Relaxed structures from a DFT study of these cases:
- a Si vacancy with added 3 H near the interface of HfO2/SiO2 on Si0.75Ge0.25(001) strained to Si
- a Si vacancy near the interface of HfO2/SiO2 on Si0.75Ge0.25(001) strained to Si

They can include metastable forms and reference structures, such as a clean host or a free molecule. Learned potentials proposed many of the starting structures, and made any amorphous part.

A periodic cell (Ge22H7Hf33O130Si99, charge -1), relaxed in r2SCAN:
291
Lattice="10.8885 0 0 0 10.8885 0 1.0626 -0.3853 38.1647" pbc="T T T"
O 2.842 2.773 0.057
O 8.313 8.139 0.106
Si 4.048 3.87 0.219
Si 9.476 9.277 0.198
Si 1.597 1.755 0.328
Si 2.001 7.067 0.295
Si 4.073 9.394 0.277
Si 7.207 6.987 0.401
Si 7.505 1.807 0.486
Si 9.145 3.577 0.482
Ge 2.832 0.063 1.539
Si 0.245 8.147 1.494
Si 8.516 0.056 1.632
Si 5.677 2.781 1.596
Si 3.071 5.513 1.635
Ge 5.591 8.188 1.628
Ge 8.307 5.396 1.73
Ge 0.071 2.762 1.762
Si 4.3 1.387 2.933
Ge 1.56 4.219 2.997
Si 9.812 6.799 2.958
Si 1.521 9.529 2.965
Ge 7.024 9.62 2.97
Si 6.913 4.094 3.124
Si 4.336 6.812 3.106
Si 9.768 1.299 3.17
Ge 8.408 8.167 4.348
Si 5.62 0.055 4.369
Ge 2.939 2.745 4.354
Si 8.342 2.719 4.418
Si 0.204 5.519 4.433
Si 2.911 8.207 4.365
Si 0.261 -0.039 4.465
Si 5.65 5.473 4.505
Si 1.593 1.376 5.793
Si 6.985 1.373 5.759
Si 4.26 4.115 5.789
Si 9.725 4.106 5.765
Si 7.042 6.828 5.809
Si 1.568 6.865 5.758
Si 9.749 9.526 5.777
Si 4.285 9.564 5.755
Ge 8.371 0.009 7.147
Si 0.205 2.744 7.131
Ge 5.617 2.726 7.145
Si 5.658 8.201 7.132
Si 2.965 0.051 7.161
Ge 2.906 5.494 7.168
Si 8.409 5.481 7.169
Ge 11.072 8.156 7.182
Si 9.768 1.384 8.525
Si 1.511 4.117 8.53
Ge 7.003 4.127 8.543
Si 4.32 6.856 8.532
Si 7.016 9.509 8.538
Si 4.293 1.376 8.58
Si 9.72 6.806 8.609
Ge 1.574 9.581 8.554
Si 5.694 -0.009 9.888
Si 11.056 0.017 9.94
Ge 8.391 2.712 9.935
Si 2.912 2.803 9.862
Si 5.644 5.517 9.918
Si 11.082 5.455 9.968
Ge 2.961 8.19 9.974
Si 8.362 8.185 9.964
Si 1.581 1.409 11.171
Si 4.192 4.239 11.238
Si 7.076 1.254 11.292
Si 9.69 4.127 11.32
Si 1.526 6.845 11.347
Si 7.005 6.816 11.321
Si 4.394 9.566 11.303
Si 9.699 9.555 11.377
H 6.213 2.148 12.079
H 4.998 3.393 12.141
Ge 3.036 0.147 12.548
Ge 11.054 2.662 12.567
Si 2.946 5.577 12.7
Si 11.089 8.212 12.728
Si 8.343 -0.009 12.818
Ge 8.288 5.425 12.77
Ge 5.683 8.176 12.767
H 5.4 2.187 13.896
Ge 1.585 4.071 13.889
Si 1.678 9.63 13.888
Si 9.734 1.364 14.102
Si 9.735 6.841 14.092
Si 6.914 4.01 14.151
Si 4.267 6.853 14.206
Si 4.278 1.244 14.273
Ge 7.028 9.53 14.36
Si 0.522 0.197 15.306
Si 2.612 2.491 15.282
Si 8.695 3.085 15.339
Si 10.953 5.225 15.253
Si 3.244 8.691 15.362
Si 5.94 5.712 15.454
Si 5.032 10.3 15.511
Si 8.253 7.851 15.641
O 1.474 1.435 15.81
O 9.909 4.097 15.883
O 7.009 6.856 15.966
H 0.853 5.861 16.336
O 3.035 3.338 16.607
O 8.175 2.263 16.678
O 11.178 10.224 16.701
O 2.432 8.575 16.83
O 5.168 5.358 16.871
H 5.3 10.636 16.94
O 8.911 8.11 17.143
Si 1.266 9.346 17.669
Si 2.589 3.408 18.149
Si 7.869 2.718 18.183
O 6.457 3.511 18.195
O 10.027 5.928 18.181
O 1.066 3.993 18.286
Si 5.317 4.652 18.293
Si 9.781 7.518 18.375
O 11.208 8.276 18.44
O 9.219 3.481 18.718
O 2.688 1.929 18.779
O 3.821 4.249 18.823
Si 10.494 4.508 18.82
O 1.985 10.27 18.801
O 7.524 1.447 19.105
O 5.936 5.606 19.464
Si 2.063 0.749 19.66
O 8.992 7.738 19.817
O 11.439 1.242 20.032
O 6.669 10.055 20.147
Si 7.54 0.529 20.41
O 10.721 4.768 20.4
O 9.122 0.216 20.666
O 2.91 0.552 21.027
Si 6.374 5.182 20.962
Si 10.399 1.011 21.217
O 7.818 4.53 21.259
Si 9.185 7.979 21.405
Hf 5.995 8.776 21.457
O 5.275 4.144 21.594
O 6.367 6.644 21.694
O 7.051 1.215 21.786
O 3.238 5.744 21.829
O 10.344 8.946 21.793
Hf 9.708 4.451 21.982
O 10.04 2.4 22.06
O 4.145 8.216 22.068
O 7.838 8.552 22.231
O 2.835 3.129 22.32
Si 3.877 4.348 22.344
O 9.317 6.569 22.264
O 1.543 7.688 22.318
O 11.084 0.276 22.496
Si 3.004 7.169 22.538
O 5.398 10.252 22.728
Hf 3.128 1.018 22.926
O 11.28 4.799 23.314
Hf 0.693 9.225 23.296
Hf 7.569 6.612 23.497
O 2.589 9.942 23.456
Hf 6.57 0.837 23.671
O 4.886 1.932 23.729
O 1.593 1.805 23.908
O 3.833 4.576 24.007
O 6.458 4.981 23.988
Hf 10.434 1.531 24.108
O 8.849 4.849 24.125
O 8.405 1.965 24.158
O 3.334 7.183 24.214
O 5.87 7.589 24.223
Hf 1.838 3.817 24.333
Hf 4.44 9.173 24.28
O 11.455 7.817 24.829
Hf 10.42 6.022 24.889
O 10.627 10.593 24.891
O 8.719 7.439 24.952
O 6.218 10.133 25.042
Hf 5.028 5.899 25.147
O 3.713 0.318 25.228
Hf 7.497 3.587 25.172
O 10.99 3.055 25.42
O 1.368 5.466 25.63
O 6.57 1.656 25.692
Hf 4.53 2.179 25.864
O 2.71 3 26.063
O 5.579 3.99 26.102
Hf 2.149 7.302 26.17
O 3.708 8.755 26.189
O 6.691 6.255 26.489
O 3.749 6.003 26.672
O 8.598 9.754 26.68
O 9.781 5.981 26.768
Hf 6.816 -0.256 26.902
Hf 8.29 7.569 26.94
Hf 10.517 10.405 26.945
O 1.45 0.759 27.009
O 1.275 9.106 27.029
O 7.988 3.74 27.066
Hf 3.017 10.458 27.061
O 9.918 1.436 27.194
Hf 0.933 2.7 27.313
O 4.684 0.885 27.511
O 6.482 8.81 27.71
Hf 6.502 4.899 28.052
O 1.938 6.89 28.232
O 9.966 7.93 28.179
O 7.258 1.12 28.342
O 10.383 3.897 28.358
Hf 8.87 2.48 28.533
O 2.23 3.779 28.479
O 4.893 3.665 28.629
Hf 3.374 5.457 28.654
O 8.016 6.154 28.709
Hf 9.949 5.839 28.905
O 5.217 6.38 29.007
O 2.766 9.705 29.027
O 10.612 10.319 29.031
Hf 0.826 8.496 29.135
Hf 5.588 1.865 29.356
O 0.916 1.852 29.505
Hf 5.755 8.319 29.541
O 7.291 3.451 29.56
O 5.403 10.476 29.82
O 3.718 1.493 30.05
O 11.061 6.92 30.27
O 9.27 1.864 30.429
Hf 2.348 2.955 30.356
O 2.893 5.099 30.54
O 7.373 8.193 30.516
Hf 10.891 0.474 30.74
Hf 3.599 10.35 30.678
O 9.529 4.65 30.888
O 4.395 8.457 31.043
O 0.908 9.345 31.043
O 5.84 2.489 31.391
Hf 7.919 3.227 31.549
O 1.938 0.839 31.756
O 1.043 3.67 31.808
Si 10.565 4.486 32.108
Si 7.701 8.388 32.086
O 3.491 3.363 32.226
O 7.062 4.915 32.218
Hf 11.154 7.852 32.297
O 9.87 0.078 32.431
O 2.381 7.195 32.412
O 9.161 7.825 32.35
O 7.453 9.935 32.461
Hf 2.501 5.166 32.616
Si 4.822 2.584 32.667
O 7.793 1.687 32.777
O 11.223 5.795 32.776
O 6.489 7.575 32.901
O 3.201 9.82 32.855
O 4.253 1.098 33.032
Si 8.396 0.229 33.074
Si 2.738 0.459 33.145
O 4.713 5.927 33.09
Hf 4.043 7.934 33.113
O 9.739 3.57 33.203
Si 6.363 5.921 33.237
O 5.433 3.305 33.996
O 11.184 8.712 34.081
O 1.913 0.766 34.46
O 2.43 5.177 34.575
O 7.175 5.824 34.648
O 8.247 0.047 34.696
Si 9.964 3.419 34.869
O 3.403 7.59 34.966
O 11.495 2.871 35.193
O 8.771 2.49 35.399
O 9.625 4.901 35.403
O 9.247 7.456 35.38
O 3.475 2.532 35.462
Si 5.102 2.787 35.527
Si 10.744 8.127 35.515
Si 1.944 1.951 35.581
Si 8.477 6.048 35.609
Si 2.427 6.429 35.599
Si 7.791 1.222 35.709
O 6.179 1.55 35.656
O 11.805 6.958 35.863
O 5.438 3.787 36.769
O 10.809 9.202 36.758
O 1.85 1.264 37.041
O 2.835 5.86 37.064
O 7.864 5.975 37.107
O 8.121 0.759 37.207
H 5.786 9.579 37.231
H 10.7 3.62 37.324
O 4.022 7.91 37.957

A periodic cell (Ge22H7Hf33O130Si99, charge -1), relaxed in r2SCAN:
291
Lattice="10.8885 0 0 0 10.8885 0 1.0626 -0.3853 38.1647" pbc="T T T"
O 2.838 2.774 0.048
O 8.309 8.14 0.1
Si 4.042 3.872 0.22
Si 9.471 9.279 0.2
Si 1.594 1.756 0.327
Si 1.996 7.068 0.298
Si 4.07 9.393 0.276
Si 7.204 6.988 0.403
Si 7.501 1.81 0.486
Si 9.143 3.577 0.482
Ge 2.83 0.063 1.536
Si 0.241 8.149 1.495
Si 8.51 0.058 1.633
Si 5.673 2.784 1.592
Si 3.065 5.513 1.637
Ge 5.587 8.188 1.629
Ge 8.306 5.398 1.729
Ge 0.069 2.764 1.762
Si 4.298 1.389 2.929
Ge 1.557 4.219 3.001
Si 9.81 6.8 2.96
Si 1.519 9.53 2.965
Ge 7.019 9.621 2.971
Si 6.91 4.095 3.119
Si 4.332 6.812 3.108
Si 9.765 1.3 3.169
Ge 8.404 8.167 4.348
Si 5.614 0.058 4.367
Ge 2.94 2.745 4.355
Si 8.338 2.721 4.415
Si 0.201 5.519 4.436
Si 2.908 8.208 4.367
Si 0.259 -0.037 4.463
Si 5.647 5.47 4.504
Si 1.59 1.378 5.791
Si 6.981 1.376 5.756
Si 4.261 4.112 5.793
Si 9.719 4.106 5.766
Si 7.037 6.829 5.807
Si 1.57 6.86 5.763
Si 9.748 9.525 5.774
Si 4.281 9.569 5.754
Ge 8.369 0.012 7.14
Si 0.21 2.752 7.127
Si 5.645 8.194 7.126
Si 2.965 0.059 7.164
Ge 5.619 2.722 7.153
Ge 2.908 5.49 7.174
Si 8.398 5.478 7.169
Ge 11.071 8.156 7.18
Si 9.771 1.386 8.514
Si 1.535 4.094 8.54
Si 4.338 6.833 8.541
Si 7.008 9.508 8.52
Si 4.276 1.392 8.593
Ge 6.982 4.146 8.555
Si 9.718 6.801 8.602
Ge 1.575 9.58 8.551
Si 5.687 -0.011 9.871
Si 11.06 0.026 9.934
Ge 8.386 2.715 9.914
Si 2.979 2.865 9.916
Si 11.101 5.454 9.947
Si 8.348 8.183 9.947
Si 5.563 5.44 9.97
Ge 2.963 8.174 9.958
Si 1.605 1.423 11.14
Si 7.065 1.261 11.268
Si 9.718 4.111 11.29
Si 1.552 6.82 11.345
Si 6.966 6.809 11.274
Si 4.391 9.555 11.287
Si 4.404 4.011 11.42
Si 9.69 9.553 11.36
H 6.141 2.17 11.974
Ge 3.014 0.119 12.528
Ge 11.08 2.659 12.557
Si 3.014 5.493 12.599
Ge 8.371 5.512 12.689
Si 11.095 8.205 12.699
Si 8.32 -0.013 12.8
Ge 5.677 8.165 12.756
H 6.244 3.38 13.484
H 5.386 1.937 13.774
Ge 1.615 4.083 13.863
Si 1.671 9.608 13.882
Si 9.763 1.324 14.062
Si 9.764 6.856 14.109
Si 4.21 6.843 14.154
Si 4.239 1.169 14.286
Si 7.13 4.239 14.291
Ge 7.013 9.527 14.349
Si 10.991 5.221 15.242
Si 0.538 0.181 15.301
Si 2.615 2.499 15.266
Si 8.8 2.999 15.373
Si 3.22 8.657 15.362
Si 5.856 5.819 15.484
Si 5.013 10.244 15.533
Si 8.254 7.874 15.637
O 1.483 1.431 15.791
O 9.948 4.082 15.88
O 7.002 6.882 15.976
H 0.869 5.856 16.34
O 3.039 3.331 16.604
O 8.239 2.207 16.701
O 11.187 10.229 16.707
O 2.411 8.547 16.834
O 5.112 5.434 16.896
H 5.277 10.579 16.965
O 8.914 8.115 17.14
Si 1.265 9.341 17.676
Si 2.593 3.396 18.146
O 6.48 3.555 18.062
Si 7.873 2.733 18.178
O 10.034 5.934 18.175
O 1.073 3.993 18.291
Si 5.317 4.66 18.281
Si 9.776 7.522 18.377
O 11.197 8.287 18.456
O 9.22 3.497 18.714
O 2.687 1.918 18.775
O 3.837 4.223 18.82
Si 10.503 4.517 18.823
O 1.996 10.262 18.803
O 7.462 1.513 19.14
O 5.955 5.577 19.464
Si 2.067 0.741 19.665
O 8.976 7.734 19.813
O 11.444 1.236 20.035
O 6.658 10.077 20.149
Si 7.525 0.552 20.417
O 10.722 4.778 20.402
O 9.114 0.243 20.628
O 2.913 0.552 21.033
Si 6.377 5.181 20.973
Si 10.391 1.018 21.211
O 7.818 4.527 21.269
Si 9.18 7.984 21.4
Hf 5.991 8.792 21.461
O 5.273 4.148 21.602
O 6.367 6.652 21.686
O 7.058 1.218 21.808
O 3.239 5.749 21.827
O 10.345 8.949 21.773
Hf 9.71 4.458 21.988
O 10.038 2.409 22.054
O 4.142 8.222 22.059
O 7.836 8.563 22.228
O 2.837 3.132 22.323
Si 3.875 4.354 22.349
O 9.312 6.576 22.262
O 1.54 7.691 22.313
O 11.054 0.275 22.496
Si 3.003 7.175 22.534
O 5.388 10.263 22.734
Hf 3.133 1.021 22.934
O 11.281 4.805 23.315
Hf 0.685 9.227 23.29
Hf 7.567 6.622 23.499
O 2.579 9.946 23.455
Hf 6.568 0.839 23.689
O 4.888 1.942 23.739
O 1.586 1.804 23.9
O 3.828 4.585 24.009
O 6.457 4.992 23.985
Hf 10.429 1.531 24.11
O 8.848 4.855 24.124
O 8.402 1.972 24.163
O 3.332 7.192 24.21
O 5.867 7.598 24.218
Hf 1.835 3.817 24.335
Hf 4.432 9.18 24.284
O 11.452 7.82 24.825
Hf 10.418 6.026 24.893
O 10.623 10.594 24.892
O 8.716 7.445 24.953
O 6.213 10.135 25.049
Hf 5.026 5.907 25.147
O 3.71 0.321 25.224
Hf 7.494 3.594 25.172
O 10.99 3.058 25.419
O 1.366 5.469 25.631
O 6.571 1.659 25.701
Hf 4.529 2.183 25.873
O 2.707 3 26.062
O 5.576 3.996 26.095
Hf 2.146 7.305 26.171
O 3.705 8.759 26.19
O 6.688 6.258 26.486
O 3.747 6.009 26.669
O 8.592 9.759 26.684
O 9.779 5.985 26.77
Hf 6.808 -0.254 26.913
Hf 8.286 7.574 26.944
Hf 10.512 10.409 26.947
O 1.446 0.762 27.007
O 1.27 9.108 27.029
O 7.986 3.745 27.065
Hf 3.011 10.461 27.063
O 9.914 1.44 27.194
Hf 0.929 2.702 27.317
O 4.683 0.88 27.511
O 6.479 8.807 27.713
Hf 6.499 4.902 28.052
O 1.937 6.894 28.232
O 9.961 7.935 28.18
O 7.256 1.122 28.347
O 10.38 3.902 28.358
Hf 8.867 2.484 28.536
O 2.229 3.78 28.477
O 4.892 3.662 28.619
Hf 3.369 5.459 28.654
O 8.012 6.16 28.708
Hf 9.945 5.842 28.91
O 5.214 6.378 29.006
O 2.761 9.71 29.027
O 10.609 10.323 29.031
Hf 0.822 8.499 29.137
Hf 5.587 1.869 29.361
O 0.913 1.855 29.501
Hf 5.751 8.318 29.545
O 7.289 3.457 29.56
O 5.401 10.477 29.819
O 3.716 1.496 30.048
O 11.06 6.922 30.268
O 9.269 1.87 30.429
Hf 2.344 2.957 30.357
O 2.892 5.099 30.538
O 7.369 8.192 30.518
Hf 10.888 0.478 30.742
Hf 3.598 10.353 30.679
O 9.526 4.657 30.885
O 4.389 8.459 31.042
O 0.903 9.348 31.044
O 5.836 2.496 31.39
Hf 7.916 3.233 31.553
O 1.934 0.843 31.753
O 1.038 3.673 31.805
Si 10.56 4.491 32.107
Si 7.697 8.389 32.089
O 3.485 3.365 32.225
O 7.057 4.92 32.217
O 9.158 7.826 32.349
Hf 11.151 7.856 32.303
O 9.866 0.082 32.429
O 2.378 7.198 32.412
O 7.449 9.937 32.458
Hf 2.497 5.17 32.619
Si 4.818 2.588 32.668
O 7.787 1.688 32.772
O 11.219 5.799 32.775
O 6.484 7.578 32.903
O 3.195 9.823 32.851
O 4.249 1.099 33.024
Si 8.391 0.232 33.074
Si 2.733 0.462 33.144
O 4.708 5.93 33.089
Hf 4.037 7.937 33.118
O 9.731 3.574 33.199
Si 6.358 5.924 33.239
O 5.43 3.307 33.995
O 11.178 8.716 34.082
O 1.907 0.769 34.457
O 2.426 5.181 34.575
O 7.17 5.825 34.648
O 8.241 0.05 34.694
Si 9.959 3.422 34.868
O 3.397 7.592 34.965
O 11.489 2.873 35.187
O 8.764 2.493 35.392
O 9.62 4.904 35.399
O 9.241 7.459 35.376
O 3.47 2.534 35.455
Si 5.097 2.789 35.528
Si 10.738 8.131 35.518
Si 1.938 1.953 35.58
Si 8.473 6.051 35.611
Si 2.42 6.431 35.602
Si 7.785 1.225 35.71
O 6.173 1.552 35.653
O 11.799 6.96 35.859
O 5.433 3.791 36.767
O 10.805 9.206 36.758
O 1.845 1.267 37.037
O 2.828 5.861 37.065
O 7.861 5.976 37.107
O 8.118 0.762 37.205
H 5.784 9.575 37.229
H 10.695 3.617 37.32
O 4.02 7.908 37.954

A periodic cell (Ge22H7Hf33O130Si99, charge -1), relaxed in r2SCAN:
291
Lattice="10.8885 0 0 0 10.8885 0 1.0626 -0.3853 38.1647" pbc="T T T"
O 2.842 2.763 0.046
O 8.314 8.13 0.097
Si 4.046 3.861 0.217
Si 9.475 9.27 0.198
Si 1.596 1.747 0.324
Si 2 7.058 0.294
Si 4.072 9.385 0.272
Si 7.206 6.981 0.4
Si 7.505 1.8 0.483
Si 9.145 3.569 0.477
Ge 2.83 0.054 1.533
Si 0.245 8.139 1.492
Si 8.515 0.048 1.631
Si 5.676 2.77 1.589
Si 3.07 5.504 1.632
Ge 5.591 8.182 1.626
Ge 8.307 5.389 1.725
Ge 0.07 2.755 1.759
Si 4.301 1.376 2.925
Ge 1.562 4.208 2.995
Si 9.812 6.79 2.955
Si 1.521 9.52 2.962
Ge 7.024 9.611 2.97
Si 6.914 4.083 3.116
Si 4.338 6.803 3.103
Si 9.769 1.29 3.168
Ge 2.942 2.733 4.348
Ge 8.409 8.157 4.347
Si 5.619 0.048 4.367
Si 8.34 2.708 4.415
Si 0.204 5.508 4.429
Si 2.913 8.198 4.361
Si 5.653 5.462 4.498
Si 0.263 10.84 4.464
Si 1.599 1.366 5.79
Si 6.982 1.367 5.759
Si 4.262 4.104 5.781
Si 9.727 4.094 5.761
Si 7.041 6.815 5.805
Si 1.567 6.856 5.753
Si 9.744 9.522 5.776
Si 4.286 9.553 5.75
Ge 8.366 0.002 7.148
Si 0.2 2.723 7.125
Ge 5.613 2.719 7.149
Si 5.665 8.198 7.126
Si 2.976 0.045 7.161
Ge 2.908 5.482 7.158
Si 8.407 5.465 7.164
Ge 11.072 8.15 7.175
Si 9.75 1.386 8.53
Si 1.515 4.098 8.514
Ge 7.024 4.099 8.548
Si 4.324 6.847 8.517
Si 6.994 9.524 8.544
Ge 1.575 9.575 8.546
Si 4.314 1.349 8.592
Si 9.717 6.797 8.597
Si 2.914 2.781 9.846
Si 11.042 0.007 9.924
Si 5.767 0.055 9.944
Si 11.082 5.438 9.944
Si 5.648 5.499 9.895
Si 8.359 8.194 9.941
Ge 8.317 2.628 9.979
Ge 2.974 8.187 9.959
Si 1.569 1.396 11.155
Si 4.201 4.218 11.216
Si 9.684 4.087 11.263
Si 1.526 6.836 11.318
Si 6.985 6.833 11.29
Si 4.409 9.582 11.266
Si 9.672 9.566 11.374
Si 6.841 1.47 11.474
H 5.006 3.322 12.072
Ge 2.998 0.101 12.525
Ge 11.046 2.655 12.552
Si 8.264 0.044 12.721
Ge 8.367 5.493 12.686
Si 2.944 5.558 12.664
Si 11.078 8.204 12.697
Ge 5.678 8.194 12.751
H 6.296 3.3 13.523
H 5.343 1.913 13.641
Ge 1.59 4.06 13.863
Si 1.656 9.599 13.881
Si 9.73 1.303 14.05
Si 9.755 6.845 14.106
Si 4.227 6.875 14.163
Si 4.228 1.171 14.265
Si 7.13 4.233 14.302
Ge 7.039 9.557 14.328
Si 10.984 5.215 15.247
Si 0.518 0.179 15.293
Si 2.609 2.489 15.265
Si 8.804 2.99 15.374
Si 3.222 8.682 15.364
Si 5.856 5.82 15.488
Si 5.03 10.26 15.511
Si 8.248 7.884 15.628
O 1.47 1.425 15.781
O 9.954 4.069 15.89
O 6.994 6.894 15.968
H 0.874 5.852 16.335
O 3.03 3.329 16.598
O 8.242 2.2 16.704
O 11.178 10.228 16.703
O 2.418 8.563 16.836
O 5.105 5.441 16.897
H 5.28 10.614 16.94
O 8.909 8.115 17.133
Si 1.259 9.345 17.674
O 6.481 3.561 18.048
Si 2.589 3.394 18.142
Si 7.87 2.733 18.176
O 10.029 5.931 18.165
O 1.071 3.992 18.291
Si 5.315 4.66 18.277
Si 9.773 7.52 18.368
O 11.196 8.28 18.444
O 9.215 3.496 18.717
O 2.683 1.914 18.767
O 3.836 4.217 18.815
Si 10.498 4.517 18.82
O 1.98 10.263 18.809
O 7.447 1.521 19.142
O 5.952 5.574 19.462
Si 2.062 0.744 19.665
O 8.976 7.732 19.806
O 11.442 1.248 20.037
O 6.654 10.078 20.147
Si 7.52 0.554 20.415
O 10.718 4.783 20.398
O 9.111 0.249 20.619
O 2.91 0.555 21.031
Si 6.374 5.181 20.972
Si 10.386 1.022 21.208
O 7.815 4.528 21.268
Si 9.178 7.983 21.394
Hf 5.988 8.792 21.458
O 5.27 4.147 21.6
O 6.363 6.652 21.683
O 7.058 1.215 21.809
O 3.236 5.749 21.823
O 10.342 8.949 21.766
Hf 9.708 4.46 21.984
O 10.033 2.411 22.053
O 4.139 8.222 22.056
O 7.834 8.563 22.222
O 2.834 3.132 22.322
Si 3.872 4.354 22.346
O 9.31 6.577 22.258
O 1.537 7.691 22.31
O 11.046 0.275 22.493
Si 2.999 7.175 22.531
O 5.384 10.264 22.732
Hf 3.131 1.021 22.932
O 11.279 4.805 23.311
Hf 0.681 9.227 23.285
Hf 7.565 6.623 23.495
O 2.575 9.946 23.451
Hf 6.565 0.838 23.689
O 4.885 1.942 23.738
O 1.582 1.803 23.896
O 3.825 4.586 24.007
O 6.455 4.992 23.981
Hf 10.425 1.531 24.108
O 8.846 4.855 24.12
O 8.399 1.971 24.162
O 3.329 7.192 24.207
O 5.864 7.598 24.214
Hf 1.832 3.817 24.332
Hf 4.429 9.179 24.28
O 11.449 7.82 24.821
Hf 10.415 6.026 24.89
O 8.714 7.444 24.95
O 10.62 10.593 24.889
O 6.21 10.133 25.047
Hf 5.024 5.907 25.143
O 3.707 0.321 25.22
Hf 7.492 3.594 25.169
O 10.987 3.057 25.416
O 1.364 5.469 25.628
O 6.568 1.658 25.7
Hf 4.527 2.183 25.872
O 2.705 2.999 26.058
O 5.574 3.995 26.091
Hf 2.143 7.304 26.167
O 3.703 8.758 26.187
O 6.686 6.256 26.483
O 3.745 6.008 26.666
O 8.59 9.758 26.681
O 9.776 5.984 26.766
Hf 6.805 -0.257 26.91
Hf 8.283 7.573 26.941
Hf 10.51 10.407 26.944
O 1.444 0.76 27.003
O 1.268 9.106 27.025
O 7.984 3.743 27.062
Hf 3.009 10.459 27.06
O 9.912 1.438 27.191
Hf 0.927 2.7 27.313
O 4.681 0.877 27.508
O 6.478 8.804 27.71
Hf 6.497 4.9 28.049
O 1.935 6.892 28.228
O 9.959 7.932 28.178
O 7.255 1.12 28.345
O 10.378 3.9 28.354
Hf 8.865 2.482 28.532
O 2.227 3.779 28.473
O 4.891 3.658 28.614
Hf 3.367 5.457 28.65
O 8.01 6.157 28.705
Hf 9.942 5.84 28.907
O 5.211 6.375 29.002
O 2.758 9.708 29.024
O 10.607 10.321 29.027
Hf 0.82 8.497 29.134
Hf 5.586 1.867 29.358
O 0.912 1.853 29.497
Hf 5.75 8.314 29.542
O 7.287 3.455 29.557
O 5.4 10.473 29.815
O 3.715 1.493 30.044
O 11.058 6.919 30.265
O 9.268 1.868 30.425
Hf 2.344 2.955 30.353
O 2.892 5.096 30.534
O 7.368 8.188 30.515
Hf 10.887 0.475 30.738
Hf 3.597 10.35 30.676
O 9.524 4.654 30.883
O 4.388 8.456 31.038
O 0.901 9.345 31.04
O 5.835 2.492 31.387
Hf 7.915 3.229 31.549
O 1.933 0.839 31.749
O 1.038 3.67 31.801
Si 10.56 4.487 32.104
Si 7.696 8.386 32.086
O 3.485 3.361 32.222
O 7.056 4.916 32.214
O 9.157 7.823 32.347
Hf 11.15 7.852 32.299
O 9.865 0.078 32.425
O 2.377 7.194 32.408
O 7.449 9.934 32.454
Hf 2.497 5.166 32.615
Si 4.817 2.583 32.664
O 7.786 1.685 32.769
O 11.219 5.795 32.772
O 3.194 9.819 32.848
O 6.483 7.574 32.9
O 4.248 1.094 33.02
Si 8.391 0.228 33.07
Si 2.733 0.458 33.14
O 4.708 5.926 33.085
Hf 4.037 7.933 33.115
O 9.732 3.57 33.196
Si 6.358 5.921 33.236
O 5.43 3.302 33.992
O 11.178 8.711 34.08
O 1.907 0.764 34.453
O 2.426 5.174 34.571
O 7.17 5.821 34.645
O 8.242 0.045 34.689
Si 9.959 3.417 34.864
O 3.397 7.586 34.962
O 11.49 2.868 35.183
O 8.765 2.487 35.389
O 9.62 4.899 35.395
O 9.242 7.454 35.373
O 3.471 2.528 35.452
Si 5.098 2.783 35.525
Si 10.739 8.125 35.515
O 6.175 1.545 35.65
Si 1.939 1.948 35.577
Si 8.473 6.046 35.608
Si 2.421 6.425 35.598
Si 7.787 1.219 35.706
O 11.799 6.953 35.855
O 5.435 3.783 36.764
O 10.808 9.198 36.756
O 1.847 1.261 37.034
O 2.829 5.853 37.061
O 7.861 5.97 37.104
O 8.121 0.754 37.201
H 5.785 9.569 37.225
H 10.701 3.61 37.317
O 4.024 7.898 37.95
